Relaxed point defects in Y3CaInZnSe8 (Pmc21)

Each is one defect in a periodic cell, named by the atoms that it adds and removes. Nearby atoms may have rearranged, and its site needn't be the most stable one. Unless it was free, the lattice is the bulk crystal's, which may come from another functional.

One interstitial In atom (Ca4In5Se32Y12Zn4, charge +3), loosely relaxed in r2SCAN+rVV10:
57
Lattice="8.2815 -6.7008 0 8.2815 6.7008 0 0 0 14.1677" pbc="T T T"
Y 6.153 -1.79 0.027
Y 6.168 4.923 0.012
Y 10.384 4.942 0.034
Se 4.121 3.191 1.125
Se 12.404 3.275 1.095
In 8.237 -5.69 1.349
In 8.248 1.033 1.271
Se 8.261 -3.176 1.373
Se 8.28 3.536 1.366
Se 10.405 -0.153 2.498
Se 14.351 -0.24 2.546
Se 1.965 -0.137 2.492
Se 6.292 -0.149 2.464
Zn 12.259 -1.838 2.864
Y 4.156 1.436 3.432
Y 12.424 1.782 3.455
Ca 8.251 -1.782 3.949
Ca 8.299 4.889 3.957
Se 10.634 -3.353 4.692
Se 6.087 -3.436 4.813
Se 6.063 3.201 4.755
Se 10.476 3.249 4.825
Zn 4.135 -2.385 5.892
Se 4.138 0.038 5.876
Se 12.429 0.222 5.919
Se 8.228 -6.637 6.121
In 12.527 -2.268 6.164
Se 8.36 0.035 6.152
Y 2.111 1.544 7.127
Y 6.196 -4.932 7.199
Y 6.191 1.507 7.151
Y 10.38 1.763 7.218
Se 4.152 -3.282 8.21
Se 8.385 -3.613 8.379
Se 8.19 3.092 8.387
Se 4.148 3.181 8.379
In 8.33 -1.102 8.518
In 8.272 5.606 8.481
Se 2.068 0.032 9.544
Se 14.485 0.062 9.538
Se 6.244 0.014 9.582
Se 10.385 0.074 9.566
Y 4.14 -1.741 10.577
Y 12.435 -1.627 10.609
Ca 8.267 -5 10.958
Ca 8.302 1.719 10.964
Se 10.476 -3.327 11.835
Se 6.076 -3.354 11.881
Se 6.089 3.376 11.863
Se 10.479 3.366 11.891
Zn 4.14 2.174 12.577
Se 4.135 -0.157 13.014
Zn 12.418 2.274 12.953
Se 12.406 -0.165 13.059
Se 8.284 -0.163 13.164
Se 8.234 6.564 13.207
Y 10.352 -1.788 14.144

Se in place of one Ca atom (Ca3In4Se33Y12Zn4, charge -2), relaxed in r2SCAN+rVV10:
56
Lattice="8.2815 -6.7008 0 8.2815 6.7008 0 0 0 14.1677" pbc="T T T"
Y 6.098 4.932 0.03
Y 10.466 4.92 0.029
Y 6.248 -1.649 0.102
Y 10.309 -1.611 0.211
Se 8.375 -3.701 0.258
Se 4.244 -3.39 1.073
Se 12.327 -3.381 1.085
In 8.301 -5.972 1.348
Se 8.281 3.611 1.315
In 8.285 1.053 1.5
Se 8.11 -2.278 2.114
Se 6.027 0.199 2.351
Se 10.535 0.194 2.4
Se 2.127 -0.149 2.477
Se 14.462 -0.12 2.47
Y 4.064 1.822 3.527
Y 12.514 1.837 3.526
Ca 8.283 4.937 3.917
Se 10.425 -3.297 4.827
Se 6.075 3.33 4.827
Se 10.487 3.33 4.821
Se 6.124 -3.299 4.868
Zn 4.168 -2.314 5.918
Zn 12.378 -2.317 5.903
Se 4.096 0.134 5.891
Se 12.461 0.131 5.881
Se 8.27 0.024 6.004
Se 8.272 -6.57 6.097
Y 6.138 -4.918 7.106
Y 10.407 -4.907 7.084
Y 6.196 1.637 7.077
Y 10.354 1.628 7.063
Se 4.196 3.388 8.205
Se 12.343 3.379 8.21
In 8.273 -1.052 8.349
Se 8.277 -3.578 8.443
Se 8.281 3.127 8.359
In 8.271 5.658 8.426
Se 2.043 0.107 9.521
Se 6.221 0.071 9.522
Se 10.33 0.07 9.513
Se 14.507 0.101 9.538
Y 4.109 -1.662 10.526
Y 12.425 -1.668 10.541
Ca 8.275 1.75 10.934
Ca 8.282 -4.941 11.005
Se 6.042 -3.231 11.785
Se 10.5 -3.216 11.817
Se 6.041 3.369 11.869
Se 10.509 3.365 11.863
Zn 4.065 2.323 12.941
Zn 12.484 2.311 12.931
Se 4.127 -0.114 12.956
Se 12.413 -0.119 12.977
Se 8.285 6.388 13.08
Se 8.302 0.012 13.201

Se in place of one Ca atom (Ca3In4Se33Y12Zn4, charge -4), loosely relaxed in r2SCAN+rVV10:
56
Lattice="8.2815 -6.7008 0 8.2815 6.7008 0 0 0 14.1677" pbc="T T T"
Y 6.176 4.917 0.094
Y 10.382 4.911 0.09
In 8.289 -5.256 0.777
Se 4.293 -3.323 1.054
Se 12.268 -3.324 1.056
Se 8.278 3.421 1.323
Se 8.274 -2.637 1.752
Se 5.654 0.33 1.814
Se 10.897 0.328 1.831
In 8.274 0.823 1.865
Se 1.936 0.003 2.28
Se 14.638 0.011 2.282
Y 3.967 1.695 3.417
Y 12.603 1.693 3.412
Se 8.27 -1.022 3.684
Ca 8.284 5.023 3.715
Se 6.099 3.23 4.749
Se 10.464 3.229 4.748
Se 6.117 -3.392 4.842
Se 10.442 -3.396 4.842
Zn 4.134 -2.412 5.836
Zn 12.424 -2.413 5.835
Se 4.117 0.05 5.85
Se 12.445 0.048 5.845
Se 8.28 -6.655 6.07
Se 8.275 0.045 6.25
Y 2.127 1.7 7.049
Y 14.432 1.7 7.048
Y 6.153 1.632 7.07
Y 10.404 1.626 7.064
Se 4.167 3.332 8.185
Se 12.388 3.327 8.183
Se 8.282 3.076 8.366
In 8.28 5.602 8.42
Se 8.28 -3.666 8.454
In 8.278 -1.127 8.543
Se 2.076 0.028 9.476
Se 14.487 0.03 9.479
Se 6.189 0.038 9.559
Se 10.371 0.033 9.552
Y 4.113 -1.772 10.542
Y 12.448 -1.768 10.548
Ca 8.284 -5.086 11.048
Ca 8.281 1.728 10.981
Se 6.124 -3.297 11.824
Se 10.437 -3.294 11.828
Se 5.996 3.272 11.886
Se 10.564 3.272 11.879
Se 4.011 -0.167 12.83
Se 12.542 -0.164 12.838
Se 8.278 6.145 12.887
Zn 4.042 2.263 13.009
Zn 12.52 2.265 13.008
Se 8.281 0.052 13.235
Y 6.219 -1.588 14.138
Y 10.338 -1.59 14.151

Se in place of one Ca atom (Ca3In4Se33Y12Zn4, charge +1, atomic moments summing to 0.7 μB), loosely relaxed in r2SCAN+rVV10:
56
Lattice="8.2815 -6.7008 0 8.2815 6.7008 0 0 0 14.1677" pbc="T T T"
Y 10.393 -1.645 0.052
Se 12.388 3.325 1.027
Se 12.409 -3.353 1.055
Se 8.282 3.591 1.229
In 8.263 -5.578 1.444
In 8.193 1.066 1.357
Se 8.192 -3.007 1.506
Se 6.043 -0.016 2.294
Se 2.06 -0.06 2.414
Se 10.184 -0.129 2.533
Se 14.493 -0.095 2.45
Y 12.334 1.593 3.251
Y 4.094 1.759 3.409
Ca 8.319 4.924 3.822
Se 7.991 -1.902 3.931
Se 6.161 -3.329 4.733
Se 6.108 3.276 4.727
Se 10.596 3.288 4.693
Se 10.518 -3.353 4.804
Se 12.533 0.144 5.744
Zn 4.15 -2.262 5.849
Zn 12.492 -2.313 5.842
Se 4.141 0.128 5.802
Se 8.265 -0.071 5.935
Se 8.331 -6.632 6.047
Y 10.475 1.627 6.98
Y 6.162 1.666 7.035
Y 2.164 1.7 7.087
Y 14.508 1.613 7.153
Se 4.183 -3.352 8.083
Se 4.205 3.391 8.14
Se 8.345 3.022 8.255
Se 8.311 -3.625 8.356
In 8.293 -1.109 8.364
In 8.323 5.556 8.367
Se 6.242 0.047 9.447
Se 10.363 0.054 9.412
Se 2.069 0.036 9.475
Se 14.546 -0.001 9.494
Y 4.152 -1.718 10.462
Y 12.392 -1.723 10.519
Ca 8.303 -4.983 10.923
Ca 8.286 1.726 10.891
Se 6.076 -3.314 11.831
Se 6.078 3.416 11.83
Se 10.467 3.43 11.797
Se 10.443 -3.268 11.902
Se 4.113 -0.094 12.853
Se 12.391 -0.103 12.929
Zn 4.138 2.347 12.924
Zn 12.389 2.333 12.887
Se 8.251 -6.667 13.234
Se 8.274 -0.079 13.161
Y 2.095 -1.656 14.122
Y 6.102 -1.659 14.103
Y 14.436 -1.676 14.152

Se in place of one Ca atom (Ca3In4Se33Y12Zn4, charge -1, atomic moments summing to 0.7 μB), relaxed in r2SCAN+rVV10:
56
Lattice="8.2815 -6.7008 0 8.2815 6.7008 0 0 0 14.1677" pbc="T T T"
Y 6.104 4.934 0.021
Y 10.464 4.931 0.027
Y 6.209 -1.591 0.058
Y 10.361 -1.584 0.092
Se 8.298 -3.598 0.488
Se 4.254 -3.38 1.089
Se 12.325 -3.386 1.09
Se 8.28 3.631 1.323
In 8.28 -5.974 1.408
In 8.287 1.093 1.407
Se 8.234 -2.065 2.247
Se 6.043 0.169 2.324
Se 10.519 0.173 2.34
Se 2.119 -0.167 2.492
Se 14.438 -0.158 2.486
Y 4.011 1.822 3.549
Y 12.539 1.828 3.548
Ca 8.273 4.918 3.954
Se 10.414 -3.307 4.837
Se 6.059 3.297 4.8
Se 10.485 3.296 4.801
Se 6.128 -3.304 4.854
Zn 4.147 -2.334 5.908
Zn 12.39 -2.328 5.895
Se 4.086 0.113 5.876
Se 12.463 0.116 5.873
Se 8.27 0.007 5.997
Se 8.272 -6.571 6.101
Y 6.139 -4.934 7.111
Y 10.407 -4.931 7.104
Y 6.19 1.614 7.062
Y 10.354 1.61 7.059
Se 4.2 3.375 8.195
Se 12.342 3.367 8.202
In 8.272 -1.064 8.346
Se 8.275 3.119 8.322
Se 8.275 -3.589 8.436
In 8.275 5.648 8.425
Se 2.051 0.087 9.526
Se 6.222 0.067 9.516
Se 10.328 0.059 9.511
Se 14.503 0.087 9.536
Y 4.13 -1.685 10.512
Y 12.42 -1.686 10.514
Ca 8.28 1.77 10.892
Ca 8.281 -4.962 10.98
Se 6.077 -3.24 11.831
Se 10.479 -3.237 11.847
Se 6.042 3.367 11.866
Se 10.517 3.365 11.871
Se 4.12 -0.111 12.941
Se 12.439 -0.112 12.944
Zn 4.075 2.326 12.945
Zn 12.486 2.325 12.947
Se 8.287 6.458 13.13
Se 8.291 0.011 13.156

Se in place of one Ca atom (Ca3In4Se33Y12Zn4, charge -3, atomic moments summing to 0.6 μB), relaxed in r2SCAN+rVV10:
56
Lattice="8.2815 -6.7008 0 8.2815 6.7008 0 0 0 14.1677" pbc="T T T"
Y 10.406 4.957 0.025
Y 6.189 4.954 0.061
Y 6.21 -1.536 0.198
Se 12.325 -3.352 1.017
Se 4.183 -3.378 1.096
In 8.364 -5.608 1.205
Se 8.327 3.606 1.232
Se 8.368 -3.128 1.265
Se 5.652 0.915 1.55
In 8.641 0.967 1.996
Se 10.91 -0.327 2.356
Se 2.068 -0.102 2.418
Se 14.603 -0.032 2.377
Se 6.675 -0.781 2.905
Y 12.502 1.663 3.444
Y 3.998 1.74 3.547
Ca 8.289 4.948 3.765
Se 6.138 -3.456 4.806
Se 10.401 -3.355 4.839
Se 10.475 3.233 4.761
Se 6.094 3.256 4.792
Zn 4.186 -2.422 5.829
Zn 12.39 -2.398 5.864
Se 4.125 0.047 5.887
Se 12.461 0.053 5.895
Se 8.308 -0.024 6.031
Se 8.301 -6.672 6.077
Y 6.222 1.592 7.065
Y 10.381 1.596 7.059
Y 2.134 1.705 7.082
Y 14.444 1.683 7.062
Se 4.208 3.316 8.183
Se 12.392 3.324 8.164
Se 8.282 -3.63 8.395
In 8.316 -1.098 8.371
Se 8.3 3.04 8.414
In 8.317 5.575 8.417
Se 2.08 0.027 9.504
Se 6.258 0.013 9.527
Se 10.372 0.017 9.52
Se 14.542 0.038 9.501
Y 4.184 -1.777 10.535
Y 12.487 -1.733 10.524
Ca 8.28 -4.962 10.965
Ca 8.317 1.637 11.045
Se 10.519 -3.307 11.777
Se 10.539 3.338 11.845
Se 6.145 -3.244 11.945
Se 6.101 3.352 11.858
Se 4.08 -0.159 12.82
Se 12.513 -0.128 12.869
Zn 4.135 2.274 12.919
Zn 12.498 2.313 12.984
Se 8.303 6.529 13.073
Se 8.358 0.092 13.449
Y 10.377 -1.661 14.113

Se in place of one Ca atom (Ca3In4Se33Y12Zn4, charge -5, atomic moments summing to 0.6 μB), loosely relaxed in r2SCAN+rVV10:
56
Lattice="8.2815 -6.7008 0 8.2815 6.7008 0 0 0 14.1677" pbc="T T T"
Y 6.173 4.919 0.077
Y 10.384 4.911 0.072
In 8.295 -5.218 0.796
Se 4.302 -3.327 1.042
Se 12.258 -3.325 1.045
Se 8.278 3.406 1.289
Se 8.271 -2.552 1.8
Se 5.671 0.341 1.808
Se 10.882 0.33 1.833
In 8.276 0.817 1.927
Se 1.947 -0.01 2.273
Se 14.631 0.002 2.273
Y 3.968 1.694 3.428
Y 12.604 1.694 3.422
Ca 8.284 4.987 3.684
Se 8.264 -0.98 3.799
Se 6.07 3.239 4.744
Se 10.493 3.237 4.743
Se 6.148 -3.439 4.825
Se 10.41 -3.442 4.818
Zn 4.182 -2.418 5.819
Zn 12.374 -2.417 5.814
Se 4.133 0.04 5.83
Se 12.428 0.04 5.823
Se 8.28 6.666 6.023
Se 8.275 0.038 6.374
Y 2.098 1.645 7.045
Y 14.459 1.641 7.047
Y 6.141 1.631 7.094
Y 10.416 1.625 7.088
Se 4.151 -3.358 8.16
Se 12.404 -3.351 8.159
Se 8.278 -3.816 8.392
Se 8.281 3.08 8.359
In 8.283 5.6 8.407
In 8.279 -1.174 8.759
Se 2.09 -0.01 9.472
Se 14.477 -0.014 9.477
Se 6.061 0.184 9.578
Se 10.497 0.181 9.573
Y 4.164 -1.743 10.516
Y 12.396 -1.74 10.52
Ca 8.284 -5.116 10.983
Ca 8.278 1.737 10.957
Se 6.152 -3.297 11.823
Se 10.411 -3.295 11.825
Se 5.983 3.299 11.873
Se 10.578 3.297 11.865
Se 4.011 -0.163 12.842
Se 12.54 -0.161 12.849
Se 8.279 6.167 12.896
Zn 4.037 2.273 12.983
Zn 12.526 2.273 12.979
Se 8.283 0.058 13.212
Y 6.228 -1.574 14.133
Y 10.327 -1.579 14.146

Se in place of one Y atom (Ca4In4Se33Y11Zn4, charge -1), loosely relaxed in r2SCAN+rVV10:
56
Lattice="8.2815 -6.7008 0 8.2815 6.7008 0 0 0 14.1677" pbc="T T T"
Y 6.158 -1.666 0.047
Y 14.125 -1.752 0.143
Se 8.488 -3.014 1.049
Se 4.499 2.781 1.115
Se 12.319 3.398 1.104
In 8.169 1.081 1.234
In 8.234 -5.504 1.29
Se 8.199 3.627 1.252
Se 10.407 -0.007 2.171
Se 1.961 -0.058 2.427
Se 14.472 -0.009 2.435
Se 6.315 -0.218 2.569
Y 4.167 1.537 3.438
Y 12.405 1.711 3.396
Ca 8.437 -1.831 3.694
Ca 8.242 4.947 3.813
Se 10.518 -3.484 4.782
Se 6.114 -3.431 4.752
Se 6.08 3.243 4.764
Se 10.469 3.271 4.765
Zn 4.161 -2.394 5.846
Zn 12.436 -2.363 5.826
Se 12.43 0.082 5.822
Se 4.129 0.03 5.918
Se 8.303 -0.006 6.037
Se 8.289 -6.662 6.102
Y 6.179 1.627 7.048
Y 10.408 1.641 7.066
Y 2.129 1.657 7.105
Y 14.447 1.675 7.071
Se 4.169 3.348 8.145
Se 12.416 3.331 8.158
Se 8.282 3.098 8.299
Se 8.29 -3.634 8.416
In 8.282 -1.108 8.409
In 8.277 5.624 8.471
Se 6.203 0.038 9.467
Se 10.315 0.068 9.508
Se 14.514 0.109 9.538
Se 2.04 0.1 9.561
Y 12.426 -1.7 10.425
Y 4.117 -1.717 10.514
Ca 8.196 1.794 10.904
Ca 8.309 -4.889 11.075
Se 6.057 3.529 11.828
Se 10.372 3.482 11.811
Se 5.995 -3.327 11.877
Se 10.583 -3.139 12.024
Se 12.464 0.06 12.791
Se 4.041 -0.158 12.874
Zn 4.226 2.263 12.926
Zn 12.261 2.492 12.983
Se 7.88 0.104 13.069
Se 16.359 -0.104 13.191
Se 10.859 -1.344 13.977
Y 10.274 5.08 14.161

Se in place of one Y atom (Ca4In4Se33Y11Zn4, charge -3), relaxed in r2SCAN+rVV10:
56
Lattice="8.2815 -6.7008 0 8.2815 6.7008 0 0 0 14.1677" pbc="T T T"
Y 6.212 -1.727 0.021
Se 4.138 -3.322 1.117
Se 12.496 -3.279 1.14
In 8.29 -5.589 1.193
Se 8.335 -3.06 1.299
In 8.31 1.126 1.343
Se 8.289 3.652 1.272
Se 10.355 -0.097 2.344
Se 2.084 -0.007 2.337
Se 6.246 -0.057 2.423
Se 14.566 -0.026 2.39
Y 4.186 1.736 3.368
Y 12.427 1.651 3.392
Ca 8.334 5.01 3.81
Ca 8.299 -1.726 3.852
Se 6.091 -3.443 4.718
Se 10.522 -3.398 4.677
Se 6.13 3.321 4.701
Se 10.518 3.302 4.733
Zn 4.191 -2.319 5.798
Se 4.188 0.122 5.777
Se 12.412 0.087 5.798
Zn 12.455 -2.377 5.861
Se 8.355 -6.599 6.028
Se 8.257 0.153 6.009
Y 14.455 1.604 7.097
Y 10.404 1.68 7.086
Y 2.221 1.758 7.05
Y 6.129 1.794 7.081
Se 8.278 -3.508 8.096
Se 4.171 -3.304 8.111
Se 12.441 -3.278 8.125
Se 8.308 3.184 8.295
In 8.332 -0.99 8.391
In 8.282 5.72 8.436
Se 2.16 0.095 9.439
Se 6.201 0.075 9.445
Se 14.557 0.138 9.502
Se 10.337 0.178 9.461
Y 4.184 -1.716 10.508
Ca 8.345 -4.789 10.736
Ca 8.267 1.776 10.875
Se 10.219 -2.321 11.109
Se 6.153 3.402 11.849
Se 10.521 3.414 11.834
Se 6.111 -3.299 11.866
Se 10.433 -4.201 12.568
Se 4.233 -0.205 12.951
Se 12.461 -0.034 12.963
Zn 12.449 2.321 13.003
Zn 4.529 2.243 13.08
Se 8.265 6.592 13.056
Se 8.233 0.015 13.183
Y 10.418 -1.704 13.873
Y 14.403 -1.65 14.046
Y 2.12 -1.682 14.132

Se in place of one Y atom (Ca4In4Se33Y11Zn4, charge -5), relaxed in r2SCAN+rVV10:
56
Lattice="8.2815 -6.7008 0 8.2815 6.7008 0 0 0 14.1677" pbc="T T T"
Se 4.836 2.856 0.944
Se 12.428 3.316 0.957
Se 8.408 3.733 1.14
Se 8.53 -2.988 1.164
In 7.361 1.353 1.179
In 8.263 -5.463 1.265
Se 11.084 -0.319 1.432
Se 2.032 -0.021 2.318
Se 14.537 -0.01 2.333
Se 5.91 -0.436 2.485
Se 9.426 0.475 2.918
Y 12.111 1.515 3.217
Y 4.153 1.609 3.372
Ca 8.278 4.95 3.71
Ca 8.113 -1.894 3.888
Se 5.912 -3.568 4.615
Se 10.511 -3.434 4.633
Se 6.115 3.205 4.698
Se 10.45 3.33 4.798
Se 12.434 0.041 5.722
Zn 4.127 -2.372 5.838
Zn 12.446 -2.385 5.772
Se 4.068 0.075 5.818
Se 8.289 -6.633 5.93
Se 8.211 -0.12 6.148
Y 6.178 -4.993 7.015
Y 10.362 -4.925 7.04
Y 10.296 1.446 6.984
Y 6.205 1.478 7.049
Se 8.253 -3.517 8.122
Se 12.361 3.279 8.099
Se 4.201 3.355 8.057
Se 8.281 3.048 8.237
In 8.289 5.572 8.254
Se 2.072 -0.007 9.349
Se 14.55 0.017 9.37
Se 6.121 0.093 9.481
Se 10.511 0.144 9.462
Y 4.209 -1.699 10.396
In 8.402 -1.611 10.373
Y 12.385 -1.68 10.479
Ca 8.371 -4.944 10.717
Ca 8.286 1.707 10.838
Se 10.634 -3.435 11.732
Se 10.466 3.45 11.742
Se 6.223 3.528 11.694
Se 6.066 -3.378 11.756
Zn 4.323 2.29 12.728
Se 4.229 -0.173 12.823
Se 12.593 -0.088 12.764
Zn 12.344 2.28 12.853
Se 0.087 0.043 13.064
Se 8.114 0.104 13.211
Y 2.193 -1.624 14.048
Y 6.29 -1.802 14.11
Y 14.498 -1.579 14.052

Se in place of one Y atom (Ca4In4Se33Y11Zn4, charge -2, atomic moments summing to 0.6 μB), relaxed in r2SCAN+rVV10:
56
Lattice="8.2815 -6.7008 0 8.2815 6.7008 0 0 0 14.1677" pbc="T T T"
Y 6.213 -1.715 0.009
Se 4.163 -3.341 1.091
Se 4.241 3.416 1.143
Se 8.363 -3.066 1.249
In 8.312 -5.593 1.274
Se 8.299 3.651 1.262
In 8.321 1.128 1.373
Se 6.247 -0.06 2.413
Se 10.372 -0.092 2.364
Se 2.106 -0.033 2.366
Se 14.566 -0.04 2.397
Y 4.189 1.721 3.406
Y 12.448 1.666 3.395
Ca 8.301 -1.741 3.834
Ca 8.325 4.986 3.82
Se 6.099 -3.438 4.722
Se 10.513 -3.406 4.68
Se 6.113 3.326 4.725
Se 10.523 3.295 4.726
Zn 4.192 -2.322 5.802
Se 4.185 0.116 5.801
Se 12.408 0.087 5.787
Zn 12.428 -2.37 5.878
Se 8.351 -6.604 6.021
Se 8.245 0.165 5.985
Y 14.448 1.596 7.084
Y 10.415 1.682 7.052
Y 2.208 1.754 7.054
Y 6.11 1.801 7.101
Se 8.265 -3.533 8.142
Se 4.167 -3.316 8.112
Se 12.414 -3.272 8.149
In 8.286 -1.003 8.323
Se 8.326 3.145 8.304
In 8.27 5.682 8.402
Se 2.123 0.083 9.436
Se 6.212 0.085 9.457
Se 10.325 0.114 9.45
Se 14.515 0.069 9.46
Y 4.174 -1.695 10.471
Ca 8.239 -4.914 10.721
Ca 8.28 1.778 10.894
Se 9.965 -2.163 11.184
Se 6.11 -3.274 11.84
Se 6.163 3.419 11.844
Se 10.535 3.426 11.831
Se 10.492 -4.107 12.371
Se 4.216 -0.152 12.94
Se 12.477 -0.051 12.923
Zn 12.459 2.317 12.962
Se 8.33 6.652 13.097
Se 8.262 0.016 13.202
Zn 4.641 2.234 13.17
Y 10.485 -1.663 13.968
Y 14.446 -1.623 14.038
Y 2.143 -1.687 14.146

Se in place of one Y atom (Ca4In4Se33Y11Zn4, charge -4, atomic moments summing to 0.7 μB), loosely relaxed in r2SCAN+rVV10:
56
Lattice="8.2815 -6.7008 0 8.2815 6.7008 0 0 0 14.1677" pbc="T T T"
Se 4.207 -3.345 0.949
Se 4.792 2.852 0.965
Se 8.559 -2.984 1.151
Se 11.074 -0.189 1.233
In 7.413 1.348 1.216
Se 8.396 3.729 1.156
In 8.28 -5.456 1.276
Se 2.04 -0.03 2.334
Se 14.568 0.005 2.379
Se 5.94 -0.418 2.487
Se 9.481 0.424 2.898
Y 12.125 1.512 3.173
Y 4.152 1.601 3.388
Ca 8.288 4.955 3.731
Ca 8.129 -1.921 3.871
Se 5.903 -3.557 4.629
Se 10.521 -3.445 4.668
Se 6.131 3.194 4.707
Se 10.442 3.307 4.787
Se 12.42 0.024 5.714
Zn 4.105 -2.397 5.846
Zn 12.47 -2.403 5.787
Se 4.086 0.054 5.843
Se 8.296 -6.596 5.941
Se 8.222 -0.147 6.153
Y 10.284 1.446 6.954
Y 6.232 1.475 7.026
Y 14.409 1.686 7
Y 10.41 -4.945 7.059
Se 12.344 3.249 8.122
Se 4.225 3.336 8.084
Se 8.248 -3.539 8.155
In 8.278 5.558 8.223
Se 8.286 3.034 8.254
Se 2.064 -0.03 9.352
Se 14.528 -0.007 9.351
Se 6.215 0.042 9.501
Se 10.393 0.094 9.497
In 8.357 -1.613 10.074
Y 4.189 -1.706 10.408
Y 12.377 -1.691 10.497
Ca 8.342 -5.04 10.747
Ca 8.268 1.784 10.899
Se 10.515 -3.368 11.697
Se 6.16 -3.296 11.713
Se 6.132 3.511 11.743
Se 10.504 3.45 11.758
Se 12.646 -0.029 12.733
Se 4.212 -0.154 12.807
Zn 4.201 2.316 12.774
Zn 12.408 2.326 12.863
Se 0.065 0.001 13.101
Se 8.121 0.138 13.206
Y 6.328 -1.758 14.106
Y 2.205 -1.617 14.075
Y 14.443 -1.579 14.129

Se in place of one Y atom (Ca4In4Se33Y11Zn4, charge -6, atomic moments summing to 0.7 μB), relaxed in r2SCAN+rVV10:
56
Lattice="8.2815 -6.7008 0 8.2815 6.7008 0 0 0 14.1677" pbc="T T T"
Se 12.396 3.303 0.928
Se 4.701 2.96 0.951
Se 8.534 -2.974 1.147
Se 8.398 3.813 1.1
In 8.294 -5.451 1.248
Se 11.084 -0.264 1.345
In 7.386 1.332 1.311
Se 2.06 0.006 2.313
Se 14.568 0.024 2.35
Se 5.824 -0.593 2.513
Se 9.537 0.4 3.031
Y 12.132 1.504 3.203
Y 4.242 1.584 3.322
Ca 8.314 4.963 3.674
Ca 8.115 -1.919 3.873
Se 5.919 -3.585 4.637
Se 10.546 -3.456 4.605
Se 6.154 3.208 4.701
Se 10.465 3.331 4.802
Se 12.458 0.026 5.732
Zn 4.14 -2.369 5.843
Zn 12.468 -2.402 5.758
Se 4.08 0.077 5.82
Se 8.291 -6.652 5.928
Se 8.202 -0.129 6.15
Y 6.184 -4.999 7.023
Y 10.365 -4.926 7.01
Y 10.305 1.429 6.971
Y 6.204 1.479 7.051
Se 8.261 -3.53 8.1
Se 4.201 3.35 8.052
Se 12.363 3.275 8.104
Se 8.291 3.032 8.243
In 8.295 5.557 8.25
Se 2.068 -0.004 9.335
Se 14.557 0.007 9.371
Se 6.115 0.098 9.483
Se 10.498 0.14 9.46
Y 4.203 -1.686 10.406
Y 12.381 -1.678 10.479
In 8.388 -1.61 10.46
Ca 8.36 -4.927 10.694
Ca 8.275 1.708 10.866
Se 10.64 -3.448 11.69
Se 6.216 3.544 11.704
Se 10.445 3.477 11.722
Se 6.04 -3.382 11.757
Se 4.22 -0.151 12.814
Se 12.561 -0.092 12.76
Zn 4.32 2.318 12.759
Zn 12.299 2.272 12.839
Se 8.344 -6.623 13.04
Se 8.081 0.081 13.197
Y 2.171 -1.596 14.048
Y 6.267 -1.791 14.121
Y 14.482 -1.569 14.095

Se in place of one In atom (Ca4In3Se33Y12Zn4, charge +1), relaxed in r2SCAN+rVV10:
56
Lattice="8.2815 -6.7008 0 8.2815 6.7008 0 0 0 14.1677" pbc="T T T"
Se 4.132 3.318 1.066
Se 12.432 3.31 1.059
Se 8.284 -5.635 1.291
Se 8.28 -3.092 1.256
In 8.277 1.061 1.332
Se 8.281 3.592 1.268
Se 2.007 -0.059 2.382
Se 6.208 -0.087 2.41
Se 10.343 -0.083 2.418
Se 14.568 -0.052 2.37
Y 4.188 1.742 3.434
Y 12.371 1.741 3.435
Ca 8.279 -1.748 3.869
Ca 8.283 4.929 3.864
Se 6.079 -3.432 4.737
Se 10.482 -3.431 4.737
Se 6.074 3.316 4.758
Se 10.491 3.318 4.76
Zn 4.172 -2.326 5.845
Zn 12.392 -2.328 5.843
Se 4.14 0.106 5.795
Se 12.426 0.104 5.793
Se 8.281 -6.631 6.064
Se 8.28 0.091 6.063
Y 2.132 1.676 7.073
Y 6.15 1.685 7.082
Y 10.415 1.682 7.082
Y 14.431 1.676 7.073
Se 4.146 -3.314 8.139
Se 12.418 -3.313 8.138
Se 8.282 -3.593 8.302
Se 8.283 3.099 8.329
In 8.28 -1.074 8.404
In 8.282 5.621 8.414
Se 2.048 0.078 9.514
Se 6.215 0.07 9.489
Se 10.349 0.065 9.486
Se 14.518 0.079 9.516
Y 4.139 -1.688 10.482
Y 12.426 -1.69 10.483
Ca 8.283 -4.895 10.883
Ca 8.285 1.732 10.9
Se 6.07 -3.283 11.833
Se 10.494 -3.282 11.836
Se 6.083 3.399 11.82
Se 10.478 3.406 11.821
Se 4.112 -0.107 12.921
Se 12.452 -0.106 12.92
Zn 4.138 2.329 12.918
Zn 12.423 2.329 12.911
Se 8.283 -0.077 13.145
Se 8.284 6.639 13.182
Y 6.141 -1.663 14.138
Y 10.425 -1.66 14.141
Y 6.141 4.943 14.136
Y 10.426 4.946 14.145

Ca in place of one Se atom (Ca5In4Se31Y12Zn4, charge +2), relaxed in r2SCAN+rVV10:
56
Lattice="8.2815 -6.7008 0 8.2815 6.7008 0 0 0 14.1677" pbc="T T T"
Se 4.135 -3.333 0.995
Se 12.285 -3.342 1.021
In 8.322 -5.525 1.189
Se 8.215 3.479 1.232
Se 8.271 -3.006 1.262
In 8.994 0.924 1.658
Se 14.424 0.083 2.311
Se 1.958 -0.054 2.397
Se 6.362 0.056 2.381
Ca 12.328 -1.585 3.253
Y 4.176 1.466 3.311
Y 12.573 2.107 3.43
Ca 8.137 -1.713 3.848
Ca 8.228 4.951 3.753
Se 10.508 -3.303 4.679
Se 5.904 3.388 4.71
Se 10.454 3.35 4.722
Se 6.077 -3.27 4.933
Se 12.323 0.148 5.658
Se 4.057 0.136 5.813
Zn 4.029 -2.274 5.958
Se 8.215 0.124 6.023
Se 16.451 0.087 6.012
Zn 12.344 -2.312 6.133
Y 10.297 -5.005 7.015
Y 10.312 1.735 7.045
Y 6.086 1.688 7.063
Y 14.358 1.665 7.145
Se 12.33 -3.396 8.24
Se 12.322 3.361 8.182
Se 8.208 -3.578 8.291
Se 8.195 3.114 8.309
In 8.213 -1.054 8.38
In 8.292 5.627 8.365
Se 2.03 0.112 9.434
Se 10.315 0.07 9.409
Se 6.165 0.104 9.463
Se 14.486 0.055 9.479
Y 4.102 -1.66 10.515
Y 12.406 -1.615 10.474
Ca 8.195 -4.934 10.873
Ca 8.278 1.727 10.917
Se 10.48 -3.345 11.681
Se 6.044 3.421 11.764
Se 10.461 3.421 11.803
Se 6.075 -3.208 11.851
Zn 4.138 2.308 12.78
Zn 12.425 2.354 12.84
Se 4.027 -0.078 12.933
Se 12.384 -0.101 12.941
Se 8.234 6.635 13.1
Se 8.29 0.065 13.239
Y 10.262 -1.73 13.842
Y 6.179 4.945 14.078
Y 6.151 -1.497 14.158
Y 10.3 4.949 14.16
